Relaxed surfaces of SiCo3Fe2 (P-3m1)

Miller indices refer to the conventional cell with roughly a = 4.0 Å, c = 4.9 Å. A slab's termination, or an adsorbate's site, needn't be the most stable one. Unless it was free, the lattice is the bulk crystal's, which may come from another functional.

A (01-12) slab (15 Co, 10 Fe and 5 Si atoms, net moment 52.8 μB), relaxed in r2SCAN:
30
Lattice="3.978 0 0 0 8.4479 0 0 0 22.15" pbc="T T F"
Fe 1.989 2.843 7.057
Si 1.989 5.659 7.109
Fe 1.989 8.43 7.101
Co 0 1.406 7.177
Co 0 4.283 7.16
Co 0 7.009 7.191
Co 1.989 1.41 9.073
Fe 0 2.814 9.064
Co 1.989 4.217 9.102
Fe 0 5.638 9.093
Co 1.989 7.044 9.112
Si 0 8.439 9.075
Fe 1.989 0.018 11.053
Co 0 1.411 11.051
Si 1.989 2.81 11.075
Co 0 4.208 11.099
Fe 1.989 5.602 11.097
Co 0 7.034 11.075
Co 1.989 1.403 13.048
Co 1.989 7.023 13.038
Fe 0 2.805 13.086
Co 1.989 4.21 13.077
Si 0 5.629 13.075
Fe 0 8.429 13.057
Co 0 1.336 14.99
Co 0 4.214 14.973
Fe 1.989 5.638 15.049
Co 0 7.058 14.959
Si 1.989 8.409 15.041
Fe 1.989 2.777 15.093

A (01-12) slab with H2O added as an adsorbate (30 Co, 20 Fe, 2 H, 1 O and 10 Si atoms, net moment 104.8 μB), relaxed in r2SCAN with the first 36 atoms held:
63
Lattice="7.9561 0 0 0 8.4479 0 0 0 22.15" pbc="T T F"
Fe 1.989 2.843 5.807
Fe 5.967 2.843 5.807
Co 0 1.406 5.927
Co 3.978 1.406 5.927
Co 0 4.283 5.91
Co 3.978 4.283 5.91
Si 1.989 5.659 5.859
Si 5.967 5.659 5.859
Co 0 7.009 5.941
Co 3.978 7.009 5.941
Fe 1.989 8.43 5.851
Fe 5.967 8.43 5.851
Co 1.989 1.41 7.823
Co 5.967 1.41 7.823
Fe 0 2.814 7.814
Fe 3.978 2.814 7.814
Fe 0 5.638 7.843
Fe 3.978 5.638 7.843
Si 0 8.439 7.825
Si 3.978 8.439 7.825
Co 1.989 4.217 7.852
Co 5.967 4.217 7.852
Co 1.989 7.044 7.862
Co 5.967 7.044 7.862
Fe 1.989 0.018 9.803
Fe 5.967 0.018 9.803
Co 0 1.411 9.801
Co 3.978 1.411 9.801
Si 1.989 2.81 9.825
Si 5.967 2.81 9.825
Co 0 4.208 9.849
Co 3.978 4.208 9.849
Fe 1.989 5.602 9.847
Fe 5.967 5.602 9.847
Co 0 7.034 9.825
Co 3.978 7.034 9.825
Co 1.989 1.412 11.816
Co 5.966 1.405 11.793
Fe 0.009 2.803 11.84
Fe 3.969 2.803 11.84
Co 1.989 4.204 11.823
Co 5.967 4.208 11.816
Si 3.979 5.63 11.816
Si 7.955 5.63 11.817
Co 1.989 7.024 11.776
Co 5.967 7.023 11.788
Fe 3.979 8.432 11.808
Fe 7.955 8.432 11.807
Co 3.993 1.329 13.73
Co 7.945 1.329 13.728
Co 3.985 4.231 13.696
Co 7.949 4.228 13.696
Co 3.979 7.05 13.702
Co 7.95 7.051 13.702
Fe 5.967 2.792 13.837
Fe 1.989 5.629 13.773
Fe 5.968 5.63 13.807
Si 1.988 8.387 13.763
Si 5.967 8.406 13.788
Fe 1.99 2.819 13.964
O 1.994 2.787 16.143
H 2.701 3.416 16.347
H 1.171 3.25 16.358

A (01-12) slab with NH3 added as an adsorbate (30 Co, 20 Fe, 3 H, 1 N and 10 Si atoms, net moment 104.7 μB), relaxed in r2SCAN with the first 36 atoms held:
64
Lattice="7.9561 0 0 0 8.4479 0 0 0 22.15" pbc="T T F"
Fe 1.989 2.843 5.807
Fe 5.967 2.843 5.807
Co 0 1.406 5.927
Co 3.978 1.406 5.927
Co 0 4.283 5.91
Co 3.978 4.283 5.91
Si 1.989 5.659 5.859
Si 5.967 5.659 5.859
Co 0 7.009 5.941
Co 3.978 7.009 5.941
Fe 1.989 8.43 5.851
Fe 5.967 8.43 5.851
Co 1.989 1.41 7.823
Co 5.967 1.41 7.823
Fe 0 2.814 7.814
Fe 3.978 2.814 7.814
Fe 0 5.638 7.843
Fe 3.978 5.638 7.843
Si 0 8.439 7.825
Si 3.978 8.439 7.825
Co 1.989 4.217 7.852
Co 5.967 4.217 7.852
Co 1.989 7.044 7.862
Co 5.967 7.044 7.862
Fe 1.989 0.018 9.803
Fe 5.967 0.018 9.803
Co 0 1.411 9.801
Co 3.978 1.411 9.801
Si 1.989 2.81 9.825
Si 5.967 2.81 9.825
Co 0 4.208 9.849
Co 3.978 4.208 9.849
Fe 1.989 5.602 9.847
Fe 5.967 5.602 9.847
Co 0 7.034 9.825
Co 3.978 7.034 9.825
Co 1.989 1.414 11.815
Co 5.967 1.405 11.79
Fe 0.013 2.805 11.843
Fe 3.967 2.805 11.842
Co 1.99 4.204 11.826
Co 5.967 4.208 11.817
Si -0.001 5.626 11.819
Si 3.979 5.627 11.819
Co 1.989 7.023 11.773
Co 5.967 7.022 11.786
Fe 3.979 8.432 11.804
Fe 7.955 8.432 11.804
Co 3.992 1.325 13.725
Co 7.943 1.324 13.725
Co 3.986 4.23 13.703
Co 7.948 4.23 13.704
Co 3.982 7.052 13.7
Co 7.953 7.052 13.699
Fe 5.968 2.783 13.828
Fe 1.989 5.636 13.77
Fe 5.967 5.637 13.806
Si 1.989 8.384 13.754
Si 5.967 8.405 13.791
Fe 1.99 2.812 13.996
N 1.99 2.72 16.127
H 2.083 1.773 16.478
H 1.123 3.113 16.479
H 2.76 3.276 16.484

A (01-12) slab with NH3 added as an adsorbate (30 Co, 20 Fe, 3 H, 1 N and 10 Si atoms, net moment 105.1 μB), relaxed in r2SCAN with the first 36 atoms held:
64
Lattice="7.9561 0 0 0 8.4479 0 0 0 22.15" pbc="T T F"
Fe 1.989 2.843 5.807
Fe 5.967 2.843 5.807
Co 0 1.406 5.927
Co 3.978 1.406 5.927
Co 0 4.283 5.91
Co 3.978 4.283 5.91
Si 1.989 5.659 5.859
Si 5.967 5.659 5.859
Co 0 7.009 5.941
Co 3.978 7.009 5.941
Fe 1.989 8.43 5.851
Fe 5.967 8.43 5.851
Co 1.989 1.41 7.823
Co 5.967 1.41 7.823
Fe 0 2.814 7.814
Fe 3.978 2.814 7.814
Fe 0 5.638 7.843
Fe 3.978 5.638 7.843
Si 0 8.439 7.825
Si 3.978 8.439 7.825
Co 1.989 4.217 7.852
Co 5.967 4.217 7.852
Co 1.989 7.044 7.862
Co 5.967 7.044 7.862
Fe 1.989 0.018 9.803
Fe 5.967 0.018 9.803
Co 0 1.411 9.801
Co 3.978 1.411 9.801
Si 1.989 2.81 9.825
Si 5.967 2.81 9.825
Co 0 4.208 9.849
Co 3.978 4.208 9.849
Fe 1.989 5.602 9.847
Fe 5.967 5.602 9.847
Co 0 7.034 9.825
Co 3.978 7.034 9.825
Co 1.991 1.405 11.791
Co 5.965 1.405 11.792
Fe 3.977 2.81 11.828
Co 1.975 4.208 11.834
Co 5.976 4.208 11.836
Si 3.977 5.626 11.82
Co 1.991 7.025 11.783
Co 5.967 7.024 11.784
Fe 0 8.432 11.796
Fe 3.978 8.43 11.802
Fe -0.001 2.812 11.858
Si 0 5.61 11.864
Co 0.001 1.322 13.728
Co 3.977 1.339 13.727
Co 3.987 4.216 13.719
Co 0.002 7.085 13.696
Co 3.978 7.057 13.701
Fe 2.006 2.761 13.824
Fe 5.939 2.752 13.821
Fe 2.002 5.657 13.778
Fe 5.947 5.661 13.777
Si 1.991 8.412 13.802
Si 5.965 8.413 13.801
Co 0.012 4.224 13.861
N 7.766 4.239 15.963
H 6.8 4.262 16.28
H 0.274 5.061 16.336
H 0.247 3.416 16.364

A (01-12) slab (30 Co, 20 Fe and 10 Si atoms, net moment 105.2 μB), relaxed in r2SCAN with the first 36 atoms held:
60
Lattice="7.9561 0 0 0 8.4479 0 0 0 22.15" pbc="T T F"
Fe 1.989 2.843 5.807
Fe 5.967 2.843 5.807
Co 0 1.406 5.927
Co 3.978 1.406 5.927
Co 0 4.283 5.91
Co 3.978 4.283 5.91
Si 1.989 5.659 5.859
Si 5.967 5.659 5.859
Co 0 7.009 5.941
Co 3.978 7.009 5.941
Fe 1.989 8.43 5.851
Fe 5.967 8.43 5.851
Co 1.989 1.41 7.823
Co 5.967 1.41 7.823
Fe 0 2.814 7.814
Fe 3.978 2.814 7.814
Fe 0 5.638 7.843
Fe 3.978 5.638 7.843
Si 0 8.439 7.825
Si 3.978 8.439 7.825
Co 1.989 4.217 7.852
Co 5.967 4.217 7.852
Co 1.989 7.044 7.862
Co 5.967 7.044 7.862
Fe 1.989 0.018 9.803
Fe 5.967 0.018 9.803
Co 0 1.411 9.801
Co 3.978 1.411 9.801
Si 1.989 2.81 9.825
Si 5.967 2.81 9.825
Co 0 4.208 9.849
Co 3.978 4.208 9.849
Fe 1.989 5.602 9.847
Fe 5.967 5.602 9.847
Co 0 7.034 9.825
Co 3.978 7.034 9.825
Co 1.989 1.404 11.796
Co 5.967 1.404 11.796
Fe 0.001 2.806 11.837
Fe 3.978 2.806 11.836
Co 1.99 4.21 11.824
Co 5.967 4.209 11.824
Si 0 5.628 11.826
Si 3.978 5.628 11.826
Co 1.989 7.024 11.789
Co 5.967 7.023 11.789
Fe 0 8.43 11.807
Fe 3.979 8.43 11.807
Co 0 1.338 13.737
Co 3.979 1.339 13.736
Co 0.001 4.214 13.718
Co 3.978 4.215 13.718
Co 0 7.06 13.706
Co 3.979 7.06 13.706
Fe 1.99 2.779 13.844
Fe 5.968 2.778 13.843
Fe 1.989 5.635 13.8
Fe 5.967 5.638 13.799
Si 1.989 8.413 13.791
Si 5.967 8.414 13.79
